Relaxed point defects in Mg2GeSiN4 (Pmn21)

Each is one defect in a periodic cell, named by the atoms that it adds and removes. Nearby atoms may have rearranged, and its site needn't be the most stable one. Unless it was free, the lattice is the bulk crystal's, which may come from another functional.

Ru in place of one Si atom (Ge8Mg16N32RuSi7), loosely relaxed in r2SCAN:
64
Lattice="6.137 5.7014 -5.0826 6.137 -5.7014 -5.0826 -6.137 5.7014 -5.0826" pbc="T T T"
Mg 4.606 4.725 -12.714
N 4.532 6.753 -12.283
N 3.081 3.535 -12.074
N 6.139 3.647 -11.947
Mg 4.584 1.007 -10.194
Mg 7.693 1.008 -10.195
Ge 3.069 3.699 -10.215
Si 6.138 3.744 -10.216
Mg 4.576 6.626 -10.203
Mg 1.531 6.656 -10.16
Mg 1.545 0.937 -10.145
Mg 10.732 0.937 -10.145
N 1.468 4.63 -9.749
N 4.67 4.62 -9.726
N 0.001 2.133 -9.571
N 6.139 2.141 -9.538
N 0.002 7.838 -9.548
N 3.06 2.049 -9.401
N 9.216 2.049 -9.401
N 3.074 7.735 -9.41
Si 3.075 1.944 -7.674
Si 9.203 1.945 -7.674
Ge 0.002 1.979 -7.703
Ge 6.139 1.985 -7.671
Si 3.07 7.642 -7.675
Ge 0.002 7.689 -7.685
Mg 1.534 -0.976 -7.631
Mg 4.569 -0.95 -7.584
Mg 7.708 -0.95 -7.584
Mg -1.558 4.743 -7.644
Mg 1.561 4.743 -7.644
Mg 4.607 4.731 -7.637
N 1.61 1.052 -7.2
N 4.539 1.074 -7.167
N 7.74 1.074 -7.166
N 4.514 6.743 -7.152
N -1.595 6.766 -7.199
N 1.599 6.766 -7.199
N 3.059 -2.166 -6.991
N -3.08 3.544 -7.002
N 3.083 3.544 -7.002
N 0.002 3.676 -6.982
N 6.139 -2.054 -6.896
N 6.139 3.653 -6.871
Ge 3.071 -2.002 -5.133
Si 6.138 -1.958 -5.149
Mg 1.564 0.924 -5.12
Mg 4.61 0.955 -5.078
Ge -3.136 3.702 -5.141
Ge 3.139 3.702 -5.141
Si 6.139 3.737 -5.139
Ru 0.002 3.797 -5.003
N 4.671 -1.071 -4.667
N 1.469 -1.082 -4.644
N -4.708 4.623 -4.63
N 4.71 4.623 -4.63
N -1.671 4.742 -4.585
N 1.674 4.743 -4.585
N 0.001 1.985 -4.404
N 3.066 2.034 -4.327
Mg 1.534 -0.97 -2.554
Si 3.071 1.94 -2.592
Ge 0.001 1.931 -2.528
N 1.626 1.042 -2.069

Ru in place of one Si atom (Ge8Mg16N32RuSi7, charge +2), loosely relaxed in r2SCAN:
64
Lattice="6.137 5.7014 -5.0826 6.137 -5.7014 -5.0826 -6.137 5.7014 -5.0826" pbc="T T T"
Mg 4.609 4.731 -12.7
N 4.538 6.768 -12.264
N 3.075 3.551 -12.076
N 6.137 3.654 -11.939
Mg 1.535 0.956 -10.159
Mg 4.583 1.042 -10.173
Mg 7.69 1.042 -10.173
Mg 10.738 0.955 -10.159
Ge 3.074 3.712 -10.214
Si 6.136 3.75 -10.21
Mg 4.581 6.619 -10.192
Mg 1.526 6.669 -10.164
N 1.468 4.646 -9.751
N 4.671 4.628 -9.719
N 6.137 2.149 -9.528
N -0.001 2.155 -9.549
N 0 7.852 -9.53
N 3.046 2.059 -9.4
N 9.227 2.059 -9.4
N 3.09 7.736 -9.404
Ge 0 1.929 -7.705
Si 3.062 1.954 -7.677
Ge 6.137 2.001 -7.667
Si 9.211 1.954 -7.677
Mg -1.576 4.794 -7.692
Mg 1.575 4.794 -7.692
Ge 0 7.701 -7.667
Si 3.073 7.656 -7.662
Mg 1.528 -0.97 -7.618
Mg 4.61 4.74 -7.634
Mg 4.571 -0.927 -7.51
Mg 7.702 -0.927 -7.511
N 1.599 1.067 -7.181
N 4.528 1.091 -7.175
N 7.746 1.091 -7.174
N -1.605 6.773 -7.175
N 1.605 6.773 -7.175
N 4.532 6.762 -7.172
N 3.061 -2.15 -6.994
N -3.046 3.564 -6.996
N 3.046 3.563 -6.995
N 6.137 -2.028 -6.874
N 0 3.682 -6.91
N 6.137 3.66 -6.858
Ge 3.062 -1.99 -5.131
Si 6.136 -1.938 -5.133
Mg 1.556 0.917 -5.109
Mg 4.611 0.968 -5.082
Ge -3.175 3.671 -5.147
Ge 3.173 3.67 -5.146
Si 6.137 3.747 -5.129
Ru -0.001 3.864 -5.062
N 4.667 -1.055 -4.669
N 1.464 -1.073 -4.636
N -4.695 4.64 -4.627
N 4.694 4.64 -4.627
N -1.603 4.68 -4.601
N 1.601 4.679 -4.601
N 0 2.126 -4.404
N 3.046 2.034 -4.32
Mg 1.527 -0.961 -2.552
Si 3.064 1.954 -2.579
Ge 0 1.974 -2.488
N 1.605 1.061 -2.089

Ru in place of one Si atom (Ge8Mg16N32RuSi7, charge +4), loosely relaxed in r2SCAN:
64
Lattice="6.137 5.7014 -5.0826 6.137 -5.7014 -5.0826 -6.137 5.7014 -5.0826" pbc="T T T"
Mg 4.61 4.737 -12.703
N 4.546 6.779 -12.253
N 3.079 3.542 -12.075
N 6.136 3.641 -11.935
Mg 1.544 0.945 -10.179
Mg 10.729 0.945 -10.18
Mg 4.587 1.041 -10.186
Mg 7.687 1.041 -10.185
Ge 3.072 3.707 -10.211
Si 6.136 3.75 -10.202
Mg 4.556 6.593 -10.184
Mg 1.52 6.666 -10.171
N 1.467 4.642 -9.759
N 4.67 4.618 -9.72
N -0.001 2.152 -9.563
N 6.136 2.148 -9.524
N 0 7.853 -9.53
N 3.043 2.051 -9.4
N 9.23 2.053 -9.4
N 3.094 7.743 -9.406
Ge 0 1.879 -7.739
Si 3.065 1.951 -7.676
Ge 6.137 1.995 -7.664
Si 9.21 1.952 -7.676
Mg -1.599 4.8 -7.713
Mg 1.598 4.801 -7.713
Ge 0 7.686 -7.674
Si 3.066 7.65 -7.668
Mg 1.527 -0.965 -7.62
Mg 4.618 4.73 -7.639
Mg 4.573 -0.928 -7.508
Mg 7.703 -0.928 -7.507
N 1.592 1.078 -7.171
N 4.524 1.084 -7.184
N 7.752 1.085 -7.184
N -1.605 6.765 -7.18
N 1.606 6.766 -7.18
N 4.537 6.756 -7.195
N 3.059 -2.157 -6.993
N -3.045 3.561 -6.99
N 3.045 3.561 -6.99
N 6.138 -2.044 -6.881
N 6.137 3.649 -6.853
N 0 3.661 -6.895
Ge -3.199 3.664 -5.151
Ge 3.197 3.664 -5.151
Ge 3.064 -1.992 -5.13
Si 6.136 -1.932 -5.134
Mg 1.581 0.892 -5.102
Mg 4.617 0.965 -5.089
Si 6.137 3.745 -5.128
Ru -0.002 3.812 -5.102
N 4.669 -1.059 -4.677
N 1.466 -1.083 -4.638
N -4.693 4.648 -4.624
N 1.552 4.649 -4.615
N 4.691 4.648 -4.625
N -1.555 4.65 -4.617
N 0 2.148 -4.43
N 3.042 2.041 -4.323
Mg 1.52 -0.972 -2.557
Si 3.071 1.947 -2.586
Ge 0 1.952 -2.456
N 1.6 1.055 -2.112

Ru in place of one Si atom (Ge8Mg16N32RuSi7, charge -4, atomic moments summing to 1.9 μB), loosely relaxed in r2SCAN:
64
Lattice="6.137 5.7014 -5.0826 6.137 -5.7014 -5.0826 -6.137 5.7014 -5.0826" pbc="T T T"
Mg 4.543 4.729 -12.743
N 4.503 6.733 -12.303
N 3.02 3.553 -12.088
N 6.14 3.706 -11.981
Mg 4.699 1.007 -10.179
Mg 7.548 0.962 -10.172
Ge 3.042 3.726 -10.223
Si 6.139 3.848 -10.243
Mg 1.539 6.587 -10.155
Mg 4.634 6.744 -10.202
Mg 1.622 0.874 -10.127
Mg 10.658 0.873 -10.136
Si 0.01 3.67 -10.139
N 4.648 4.698 -9.778
N 1.46 4.601 -9.652
N 0.002 2.024 -9.574
N 0.006 7.791 -9.57
N 6.137 2.309 -9.523
N 3.109 2.071 -9.423
N 9.161 2.054 -9.415
N 3.045 7.711 -9.405
Mg 7.554 -0.995 -7.811
Mg 1.6 -0.977 -7.67
Mg 4.692 -0.965 -7.678
Si 3.103 1.927 -7.699
Ge 6.141 1.941 -7.698
Si 9.188 1.926 -7.69
Ge 0.016 1.975 -7.693
Mg 4.609 4.73 -7.68
Si 3.077 7.641 -7.665
Ge 0.005 7.712 -7.69
Mg -1.499 4.74 -7.494
Mg 1.541 4.745 -7.414
N 1.658 1.02 -7.226
N 7.743 1.053 -7.153
N -1.588 6.821 -7.206
N 1.592 6.824 -7.196
N 4.543 1.069 -7.13
N 4.475 6.713 -7.128
N 3.109 -2.158 -6.988
N -3.102 3.524 -7.014
N 3.135 3.512 -7.031
N 0.018 3.607 -7.031
N 6.144 3.635 -6.899
N 6.144 -2.14 -6.765
Ge 3.179 3.675 -5.157
Si 6.13 3.695 -5.165
Ge 3.086 -1.994 -5.128
Mg 4.607 0.894 -5.059
Mg 1.523 1.03 -5.126
Ge -3.193 3.681 -5.144
Ru -0.136 4.359 -4.918
N 1.494 -1.01 -4.684
N 1.965 4.847 -4.669
N 4.679 -1.106 -4.588
N -4.777 4.562 -4.639
N 4.76 4.561 -4.634
N -2.044 4.905 -4.542
N 0.016 2.015 -4.352
N 3.097 2.002 -4.325
Mg 1.542 -0.967 -2.586
Ge 0.007 1.923 -2.564
Si 3.064 1.943 -2.588
N 1.673 1.013 -2.035

Ru in place of one Si atom (Ge8Mg16N32RuSi7, charge -3, atomic moments summing to 2.7 μB), loosely relaxed in r2SCAN:
64
Lattice="6.137 5.7014 -5.0826 6.137 -5.7014 -5.0826 -6.137 5.7014 -5.0826" pbc="T T T"
Mg 4.564 4.729 -12.737
N 4.5 6.739 -12.301
N 3.05 3.542 -12.076
N 6.137 3.688 -11.969
Mg 4.695 0.973 -10.175
Mg 7.578 0.973 -10.175
Ge 3.06 3.707 -10.216
Si 6.137 3.825 -10.232
Mg 1.53 6.607 -10.156
Mg 4.617 6.712 -10.199
Mg 1.596 0.894 -10.132
Mg 10.677 0.894 -10.132
N 4.648 4.677 -9.76
N 1.462 4.603 -9.697
N 0 2.059 -9.563
N 0 7.805 -9.564
N 6.137 2.278 -9.515
N 3.105 2.054 -9.417
N 9.168 2.054 -9.417
N 3.042 7.705 -9.408
Mg 1.573 -0.972 -7.654
Mg 4.642 -0.978 -7.678
Mg 7.632 -0.978 -7.678
Si 3.092 1.933 -7.693
Si 9.182 1.933 -7.693
Ge 0 1.989 -7.68
Ge 6.137 1.981 -7.681
Mg 4.601 4.745 -7.663
Si 3.07 7.639 -7.669
Ge 0 7.702 -7.685
Mg -1.534 4.746 -7.54
Mg 1.534 4.746 -7.542
N 1.638 1.038 -7.218
N 4.548 1.064 -7.156
N 7.726 1.064 -7.156
N -1.592 6.804 -7.2
N 1.592 6.802 -7.199
N 4.478 6.729 -7.123
N 3.086 -2.159 -6.994
N -3.11 3.527 -7.016
N 3.11 3.527 -7.016
N 0 3.649 -7.015
N 6.137 3.657 -6.886
N 6.137 -2.115 -6.812
Si 6.137 3.712 -5.151
Ge 3.076 -1.995 -5.134
Si 6.136 -2.015 -5.092
Mg 4.607 0.905 -5.073
Mg 1.519 1.01 -5.116
Ge -3.176 3.676 -5.142
Ge 3.175 3.676 -5.142
Ru 0 4.296 -4.964
N 1.488 -1.024 -4.678
N 4.674 -1.098 -4.614
N -4.754 4.577 -4.633
N 4.753 4.577 -4.633
N -1.937 4.83 -4.574
N 1.936 4.83 -4.574
N -0.001 1.995 -4.377
N 3.094 2.003 -4.325
Mg 1.536 -0.957 -2.581
Ge 0 1.922 -2.587
Si 3.067 1.937 -2.586
N 1.659 1.027 -2.04

Ru in place of one Si atom (Ge8Mg16N32RuSi7, charge -1, atomic moments summing to 0.8 μB), loosely relaxed in r2SCAN:
64
Lattice="6.137 5.7014 -5.0826 6.137 -5.7014 -5.0826 -6.137 5.7014 -5.0826" pbc="T T T"
Mg 4.599 4.718 -12.724
N 4.518 6.734 -12.297
N 3.078 3.533 -12.072
N 6.139 3.652 -11.947
Mg 4.6 1.006 -10.2
Mg 7.677 1.005 -10.2
Ge 3.066 3.701 -10.213
Si 6.139 3.756 -10.214
Mg 1.533 6.649 -10.153
Mg 4.582 6.631 -10.214
Mg 1.557 0.928 -10.139
Mg 10.721 0.928 -10.139
N 1.462 4.624 -9.742
N 4.665 4.625 -9.73
N 0.002 2.122 -9.571
N 0.002 7.833 -9.555
N 6.139 2.16 -9.534
N 3.07 2.054 -9.403
N 9.207 2.053 -9.402
N 3.074 7.731 -9.411
Si 3.08 1.94 -7.677
Si 9.198 1.94 -7.677
Ge 0.002 1.974 -7.691
Ge 6.139 1.987 -7.67
Si 3.073 7.639 -7.677
Ge 0.002 7.693 -7.691
Mg 1.541 -0.983 -7.642
Mg 4.567 -0.946 -7.609
Mg 7.71 -0.946 -7.609
Mg -1.54 4.732 -7.606
Mg 1.543 4.732 -7.607
Mg 4.602 4.735 -7.639
N 1.624 1.033 -7.214
N 4.545 1.078 -7.156
N 7.734 1.078 -7.155
N -1.591 6.772 -7.208
N 1.595 6.771 -7.208
N 4.506 6.741 -7.143
N 3.062 -2.169 -6.989
N -3.083 3.539 -7.002
N 3.086 3.539 -7.003
N 0.002 3.647 -6.96
N 6.139 -2.068 -6.909
N 6.139 3.658 -6.878
Si 6.138 -1.972 -5.157
Ge 3.074 -2.001 -5.13
Mg 1.559 0.929 -5.131
Mg 4.608 0.947 -5.07
Ge -3.134 3.711 -5.135
Ge 3.136 3.71 -5.135
Si 6.138 3.734 -5.144
Ru 0 3.863 -4.955
N 4.678 -1.078 -4.659
N 1.474 -1.077 -4.647
N -4.722 4.615 -4.632
N 4.724 4.615 -4.632
N -1.761 4.812 -4.571
N 1.76 4.81 -4.572
N 0.002 1.936 -4.426
N 3.067 2.03 -4.328
Mg 1.539 -0.966 -2.556
Ge 0.002 1.913 -2.571
Si 3.068 1.937 -2.594
N 1.636 1.04 -2.06

Ru in place of one Si atom (Ge8Mg16N32RuSi7, charge +1, atomic moments summing to 0.9 μB), loosely relaxed in r2SCAN:
64
Lattice="6.137 5.7014 -5.0826 6.137 -5.7014 -5.0826 -6.137 5.7014 -5.0826" pbc="T T T"
Mg 4.608 4.725 -12.714
N 4.536 6.758 -12.282
N 3.079 3.538 -12.085
N 6.138 3.644 -11.954
Mg 1.539 0.942 -10.168
Mg 10.736 0.942 -10.168
Mg 4.584 1.017 -10.19
Mg 7.692 1.017 -10.19
Ge 3.072 3.701 -10.225
Si 6.138 3.743 -10.224
Mg 4.582 6.623 -10.202
Mg 1.527 6.656 -10.174
N 1.468 4.632 -9.759
N 4.672 4.62 -9.733
N 0.001 2.137 -9.57
N 6.138 2.141 -9.544
N 0.001 7.84 -9.548
N 3.052 2.048 -9.411
N 9.223 2.049 -9.411
N 3.077 7.727 -9.417
Ge 0.002 1.945 -7.715
Si 3.07 1.945 -7.685
Si 9.207 1.946 -7.685
Ge 6.138 1.988 -7.68
Mg -1.57 4.765 -7.682
Mg 1.572 4.765 -7.682
Si 3.071 7.642 -7.68
Ge 0.001 7.687 -7.685
Mg 1.531 -0.977 -7.632
Mg 4.571 -0.946 -7.557
Mg 7.704 -0.946 -7.557
Mg 4.61 4.729 -7.644
N 1.604 1.057 -7.199
N 4.534 1.076 -7.183
N 7.743 1.076 -7.183
N 4.527 6.749 -7.177
N -1.601 6.763 -7.194
N 1.603 6.763 -7.194
N 3.06 -2.164 -7.003
N -3.064 3.549 -7.007
N 3.066 3.549 -7.008
N 0.001 3.678 -6.967
N 6.138 -2.045 -6.89
N 6.138 3.65 -6.872
Ge -3.154 3.676 -5.151
Ge 3.155 3.677 -5.153
Ge 3.066 -2.001 -5.143
Si 6.137 -1.954 -5.149
Mg 1.558 0.922 -5.12
Mg 4.611 0.956 -5.092
Si 6.137 3.736 -5.142
Ru 0 3.841 -5.074
N 1.466 -1.081 -4.65
N 4.669 -1.069 -4.676
N -4.699 4.627 -4.638
N 4.7 4.627 -4.638
N -1.63 4.701 -4.598
N 1.631 4.701 -4.598
N 0.001 2.064 -4.422
N 3.061 2.026 -4.334
Mg 1.529 -0.972 -2.562
Si 3.068 1.941 -2.597
Ge 0.001 1.957 -2.527
N 1.612 1.047 -2.094

Ru in place of one Si atom (Ge8Mg16N32RuSi7, charge +3, atomic moments summing to 0.9 μB), loosely relaxed in r2SCAN:
64
Lattice="6.137 5.7014 -5.0826 6.137 -5.7014 -5.0826 -6.137 5.7014 -5.0826" pbc="T T T"
Mg 4.609 4.729 -12.692
N 4.545 6.778 -12.253
N 3.072 3.552 -12.074
N 6.137 3.654 -11.935
Mg 1.541 0.956 -10.168
Mg 10.732 0.956 -10.168
Mg 4.586 1.054 -10.176
Mg 7.687 1.054 -10.176
Ge 3.072 3.711 -10.213
Si 6.136 3.75 -10.209
Mg 4.561 6.601 -10.185
Mg 1.522 6.673 -10.164
N 1.466 4.648 -9.753
N 4.669 4.624 -9.716
N -0.001 2.155 -9.558
N 6.137 2.151 -9.524
N 0 7.857 -9.526
N 3.042 2.058 -9.397
N 9.23 2.058 -9.397
N 3.096 7.747 -9.402
Ge 0 1.891 -7.732
Si 3.063 1.955 -7.676
Ge 6.137 2.001 -7.667
Si 9.211 1.955 -7.676
Mg -1.595 4.806 -7.707
Mg 1.594 4.807 -7.706
Ge 0 7.705 -7.664
Si 3.069 7.663 -7.66
Mg 1.528 -0.972 -7.609
Mg 4.615 4.736 -7.636
Mg 4.573 -0.926 -7.496
Mg 7.701 -0.926 -7.496
N 1.592 1.076 -7.171
N 4.524 1.091 -7.176
N 7.75 1.091 -7.176
N -1.606 6.773 -7.176
N 1.606 6.774 -7.175
N 4.537 6.763 -7.186
N 3.064 -2.149 -6.991
N -3.043 3.567 -6.989
N 3.042 3.567 -6.989
N 6.137 -2.032 -6.876
N 0 3.671 -6.9
N 6.137 3.657 -6.851
Ge 3.063 -1.99 -5.13
Si 6.136 -1.933 -5.133
Mg 1.575 0.9 -5.103
Mg 4.615 0.972 -5.081
Ge -3.189 3.672 -5.148
Ge 3.188 3.671 -5.148
Si 6.136 3.75 -5.125
Ru -0.001 3.825 -5.096
N 4.669 -1.053 -4.671
N 1.466 -1.077 -4.634
N -4.692 4.65 -4.622
N 4.69 4.65 -4.622
N -1.564 4.665 -4.609
N 1.562 4.664 -4.608
N 0 2.148 -4.418
N 3.039 2.045 -4.319
Mg 1.521 -0.965 -2.554
Si 3.068 1.961 -2.577
Ge 0 1.968 -2.456
N 1.6 1.061 -2.103

Co in place of one Si atom (CoGe8Mg16N32Si7, charge -1, atomic moments summing to 3.6 μB), relaxed in r2SCAN:
64
Lattice="6.137 5.7014 -5.0826 6.137 -5.7014 -5.0826 -6.137 5.7014 -5.0826" pbc="T T T"
Mg 4.598 4.739 -12.713
N 4.531 6.765 -12.278
N 3.073 3.547 -12.075
N 6.137 3.658 -11.948
Mg 4.589 0.977 -10.174
Mg 7.685 0.977 -10.174
Ge 3.064 3.711 -10.214
Si 6.137 3.754 -10.215
Mg 1.534 6.652 -10.167
Mg 4.61 6.673 -10.179
Mg 1.545 0.939 -10.146
Mg 10.729 0.939 -10.146
N 1.468 4.634 -9.726
N 4.669 4.635 -9.727
N 0 2.128 -9.572
N 6.137 2.149 -9.54
N 0 7.835 -9.549
N 3.065 2.056 -9.401
N 9.208 2.056 -9.401
N 3.062 7.734 -9.403
Ge 0 2.008 -7.696
Si 3.074 1.952 -7.672
Ge 6.137 1.99 -7.673
Si 9.2 1.951 -7.672
Si 3.07 7.646 -7.669
Ge 0 7.694 -7.682
Mg 1.538 -0.962 -7.63
Mg 4.592 -0.969 -7.643
Mg 7.681 -0.968 -7.643
Mg -1.55 4.749 -7.614
Mg 1.55 4.749 -7.614
Mg 4.603 4.742 -7.63
N 1.607 1.064 -7.196
N 4.54 1.067 -7.174
N 7.735 1.068 -7.174
N -1.595 6.779 -7.184
N 1.596 6.779 -7.184
N 4.509 6.753 -7.144
N 3.063 -2.154 -6.992
N -3.086 3.547 -6.995
N 3.086 3.547 -6.995
N 0 3.685 -6.989
N 6.137 -2.046 -6.864
N 6.137 3.656 -6.87
Ge 3.072 -1.99 -5.131
Si 6.137 -1.956 -5.13
Mg 1.527 0.971 -5.096
Mg 4.603 0.95 -5.084
Ge -3.104 3.715 -5.123
Ge 3.103 3.715 -5.123
Si 6.137 3.741 -5.133
Co -0.001 3.814 -5.103
N 1.467 -1.067 -4.645
N 4.667 -1.067 -4.644
N -4.709 4.619 -4.631
N 4.707 4.619 -4.631
N -1.647 4.722 -4.611
N 1.645 4.721 -4.61
N 0 2.053 -4.387
N 3.074 2.033 -4.321
Si 3.068 1.945 -2.586
Ge 0 1.964 -2.56
Mg 1.534 -0.959 -2.548
N 1.628 1.052 -2.061

Co in place of one Si atom (CoGe8Mg16N32Si7, charge +1), relaxed in r2SCAN:
64
Lattice="6.137 5.7014 -5.0826 6.137 -5.7014 -5.0826 -6.137 5.7014 -5.0826" pbc="T T T"
Mg 4.601 4.733 -12.705
N 4.534 6.764 -12.262
N 3.066 3.552 -12.078
N 6.137 3.657 -11.948
Mg 1.533 0.958 -10.164
Mg 4.605 0.994 -10.179
Mg 7.669 0.994 -10.179
Mg 10.74 0.958 -10.164
Ge 3.067 3.707 -10.212
Si 6.137 3.754 -10.217
Mg 1.527 6.653 -10.168
Mg 4.585 6.652 -10.181
N 1.467 4.634 -9.712
N 4.67 4.635 -9.728
N 0 2.15 -9.525
N 6.137 2.153 -9.536
N 0 7.846 -9.539
N 3.062 2.042 -9.409
N 9.211 2.043 -9.409
N 3.068 7.736 -9.406
Si 3.07 1.943 -7.68
Si 9.204 1.943 -7.68
Ge 0 1.953 -7.671
Ge 6.137 1.99 -7.674
Ge 0.001 7.698 -7.675
Si 3.065 7.655 -7.67
Mg 1.536 -0.968 -7.622
Mg 4.599 -0.963 -7.593
Mg 7.675 -0.962 -7.593
Mg 4.61 4.74 -7.637
Mg -1.564 4.763 -7.627
Mg 1.563 4.763 -7.627
N 1.604 1.063 -7.179
N 4.534 1.062 -7.187
N 7.741 1.062 -7.187
N -1.601 6.773 -7.18
N 1.603 6.773 -7.18
N 4.54 6.771 -7.188
N 3.071 -2.149 -6.995
N -3.074 3.547 -7.003
N 3.074 3.547 -7.003
N 0 3.669 -6.876
N 6.137 3.653 -6.865
N 6.137 -2.035 -6.845
Ge 3.069 -1.993 -5.129
Si 6.137 -1.945 -5.111
Mg 1.552 0.951 -5.098
Mg 4.61 0.952 -5.085
Ge -3.112 3.68 -5.148
Ge 3.111 3.68 -5.148
Si 6.137 3.741 -5.136
Co -0.001 3.805 -5.112
N 1.465 -1.066 -4.645
N 4.669 -1.068 -4.629
N -4.678 4.634 -4.639
N -1.518 4.646 -4.636
N 1.516 4.645 -4.637
N 4.678 4.633 -4.639
N -0.001 2.173 -4.447
N 3.068 2.035 -4.323
Mg 1.527 -0.961 -2.554
Si 3.072 1.953 -2.586
Ge -0.001 2.003 -2.542
N 1.597 1.071 -2.105

Co in place of one Si atom (CoGe8Mg16N32Si7, charge +3), relaxed in r2SCAN:
64
Lattice="6.137 5.7014 -5.0826 6.137 -5.7014 -5.0826 -6.137 5.7014 -5.0826" pbc="T T T"
Mg 4.6 4.733 -12.707
N 4.536 6.76 -12.26
N 3.061 3.55 -12.073
N 6.137 3.655 -11.945
Mg 1.533 0.951 -10.173
Mg 4.605 0.999 -10.185
Mg 7.668 0.998 -10.185
Mg 10.741 0.951 -10.173
Ge 3.067 3.715 -10.209
Si 6.137 3.759 -10.213
Mg 1.529 6.644 -10.178
Mg 4.581 6.623 -10.192
N 1.467 4.637 -9.715
N 4.67 4.63 -9.726
N 0 2.159 -9.521
N 6.137 2.156 -9.534
N 0 7.849 -9.537
N 3.059 2.046 -9.407
N 9.214 2.046 -9.407
N 3.086 7.744 -9.401
Ge 0 1.918 -7.675
Si 3.064 1.928 -7.68
Si 9.211 1.928 -7.681
Ge 6.137 1.981 -7.675
Mg -1.565 4.788 -7.654
Mg 1.564 4.788 -7.653
Ge 0 7.695 -7.667
Si 3.071 7.654 -7.654
Mg 1.536 -0.968 -7.625
Mg 4.597 -0.952 -7.581
Mg 7.677 -0.952 -7.58
Mg 4.613 4.749 -7.646
N 1.601 1.058 -7.177
N 4.53 1.066 -7.191
N 7.745 1.066 -7.19
N -1.604 6.775 -7.18
N 1.605 6.775 -7.18
N 4.546 6.77 -7.193
N 3.076 -2.15 -6.991
N -3.058 3.545 -6.997
N 3.057 3.544 -6.997
N 6.137 3.647 -6.862
N 6.137 -2.032 -6.845
N 0 3.651 -6.846
Ge 3.068 -1.986 -5.127
Si 6.136 -1.931 -5.106
Mg 1.556 0.922 -5.11
Mg 4.609 0.943 -5.096
Ge -3.125 3.685 -5.143
Ge 3.124 3.685 -5.143
Si 6.137 3.75 -5.13
Co -0.001 3.808 -5.117
N 1.465 -1.071 -4.643
N 4.668 -1.065 -4.633
N -4.676 4.635 -4.639
N -1.502 4.63 -4.647
N 1.5 4.629 -4.647
N 4.675 4.635 -4.639
N 0 2.213 -4.446
N 3.051 2.043 -4.318
Mg 1.524 -0.951 -2.563
Si 3.066 1.952 -2.572
Ge 0 2.001 -2.513
N 1.591 1.07 -2.11

Co in place of one Si atom (CoGe8Mg16N32Si7, charge -3, atomic moments summing to 2 μB), loosely relaxed in r2SCAN:
64
Lattice="6.137 5.7014 -5.0826 6.137 -5.7014 -5.0826 -6.137 5.7014 -5.0826" pbc="T T T"
Mg 4.577 4.734 -12.734
N 4.504 6.746 -12.3
N 3.068 3.538 -12.07
N 6.136 3.674 -11.965
Mg 4.645 0.956 -10.183
Mg 7.628 0.955 -10.183
Ge 3.062 3.712 -10.211
Si 6.136 3.789 -10.229
Mg 1.534 6.621 -10.161
Mg 4.629 6.717 -10.195
Mg 1.579 0.906 -10.134
Mg 10.694 0.906 -10.134
N 1.466 4.616 -9.709
N 4.664 4.661 -9.746
N 0 2.08 -9.587
N 0 7.811 -9.561
N 6.137 2.209 -9.529
N 3.095 2.056 -9.414
N 9.179 2.056 -9.413
N 3.046 7.713 -9.406
Mg 4.604 -0.978 -7.672
Mg 7.667 -0.981 -7.683
Si 3.09 1.939 -7.686
Si 9.185 1.939 -7.685
Ge 0.001 2.029 -7.691
Ge 6.139 1.983 -7.674
Si 3.063 7.638 -7.672
Ge 0 7.694 -7.686
Mg 1.559 -0.967 -7.65
Mg 4.599 4.751 -7.648
Mg -1.53 4.726 -7.533
Mg 1.533 4.726 -7.528
N 1.635 1.044 -7.217
N 4.552 1.063 -7.162
N 7.724 1.061 -7.162
N -1.588 6.786 -7.195
N 1.588 6.786 -7.195
N 4.483 6.744 -7.128
N 3.068 -2.163 -6.986
N -3.113 3.529 -7.004
N 3.116 3.528 -7.005
N 0.002 3.664 -7.009
N 6.136 -2.073 -6.851
N 6.138 3.661 -6.889
Ge 3.072 -1.99 -5.127
Si 6.138 -1.992 -5.115
Mg 4.603 0.92 -5.078
Mg 1.508 1.016 -5.113
Ge -3.13 3.706 -5.125
Ge 3.128 3.707 -5.125
Si 6.138 3.72 -5.149
Co -0.014 4.102 -4.979
N 1.471 -1.04 -4.663
N 4.671 -1.087 -4.629
N -4.742 4.587 -4.633
N 4.744 4.586 -4.634
N -1.84 4.809 -4.567
N 1.836 4.807 -4.576
N -0.001 2.054 -4.394
N 3.091 2.011 -4.325
Mg 1.539 -0.95 -2.566
Ge 0 1.945 -2.602
Si 3.074 1.937 -2.59
N 1.655 1.042 -2.045
